Relaxed structures from a DFT study of gaseous Si(OH)(OtBu)3; name: tris(tert-butoxy)(hydroxy)silane

They can include metastable forms and fragments. An ion may have rearranged or come apart. Learned potentials proposed many of the starting structures.

The neutral form of Si(OH)(OtBu)3 (12 C, 28 H, 4 O and 1 Si atoms, singlet), relaxed in ωB97X-D3(BJ):
45
pbc="F F F"
Si 0.012 -0.238 -0.852
O -0.255 -1.286 -2.091
H 0.118 -1.015 -2.936
C -2.963 2.319 -1.166
C -2.388 1.099 -0.446
C -2.446 1.289 1.071
C -3.13 -0.172 -0.867
O -1.007 1.03 -0.842
H -4.019 2.472 -0.894
H -2.897 2.184 -2.256
H -2.395 3.222 -0.894
H -3.489 1.384 1.411
H -1.982 0.431 1.58
H -1.903 2.203 1.359
H -2.72 -1.054 -0.353
H -4.198 -0.09 -0.613
H -3.037 -0.33 -1.952
C 0.298 -2.33 2.464
C 0.27 -2.35 0.936
C 1.672 -2.607 0.378
C -0.721 -3.396 0.423
O -0.202 -1.05 0.54
H 0.994 -1.557 2.824
H -0.705 -2.102 2.858
H 0.618 -3.305 2.863
H 2.372 -1.828 0.714
H 1.663 -2.612 -0.722
H 2.043 -3.584 0.724
H -0.416 -4.407 0.736
H -0.773 -3.366 -0.675
H -1.725 -3.196 0.828
C 1.799 2.729 -1.19
C 2.181 1.443 -0.454
C 3.677 1.16 -0.596
C 1.79 1.525 1.023
O 1.514 0.34 -1.093
H 2.067 2.647 -2.255
H 0.716 2.903 -1.115
H 2.331 3.594 -0.762
H 3.945 1.062 -1.659
H 4.272 1.976 -0.157
H 3.938 0.22 -0.086
H 2.031 0.585 1.542
H 0.712 1.713 1.135
H 2.335 2.345 1.515

The cation of Si(OH)(OtBu)3 (12 C, 28 H, 4 O and 1 Si atoms, charge +1, doublet), relaxed in ωB97X-D3(BJ):
45
pbc="F F F"
Si -0.111 -0.233 -0.865
O -0.243 -1.114 -2.207
H -0.544 -0.725 -3.034
C -3.082 2.309 -0.916
C -2.474 1.076 -0.261
C -2.447 1.197 1.259
C -3.181 -0.201 -0.708
O -1.077 1.033 -0.721
H -4.129 2.428 -0.6
H -3.058 2.221 -2.012
H -2.529 3.215 -0.622
H -3.473 1.248 1.653
H -1.944 0.329 1.713
H -1.922 2.116 1.565
H -2.72 -1.094 -0.254
H -4.235 -0.178 -0.393
H -3.157 -0.304 -1.803
C 0.741 -2.588 2.182
C 0.545 -2.481 0.674
C 1.865 -2.654 -0.075
C -0.52 -3.452 0.177
O 0.057 -1.117 0.447
H 1.492 -1.863 2.532
H -0.206 -2.396 2.708
H 1.087 -3.598 2.448
H 2.602 -1.91 0.264
H 1.721 -2.552 -1.162
H 2.282 -3.653 0.117
H -0.205 -4.488 0.374
H -0.683 -3.341 -0.905
H -1.472 -3.279 0.703
C 1.57 2.876 -1.054
C 2.065 1.478 -0.288
C 3.579 1.398 -0.48
C 1.589 1.549 1.154
O 1.445 0.567 -1.075
H 1.898 2.839 -2.098
H 0.48 2.93 -0.957
H 2.096 3.651 -0.48
H 3.845 1.375 -1.545
H 4.07 2.252 0.006
H 3.934 0.469 -0.008
H 1.84 0.6 1.652
H 0.504 1.698 1.222
H 2.103 2.37 1.672
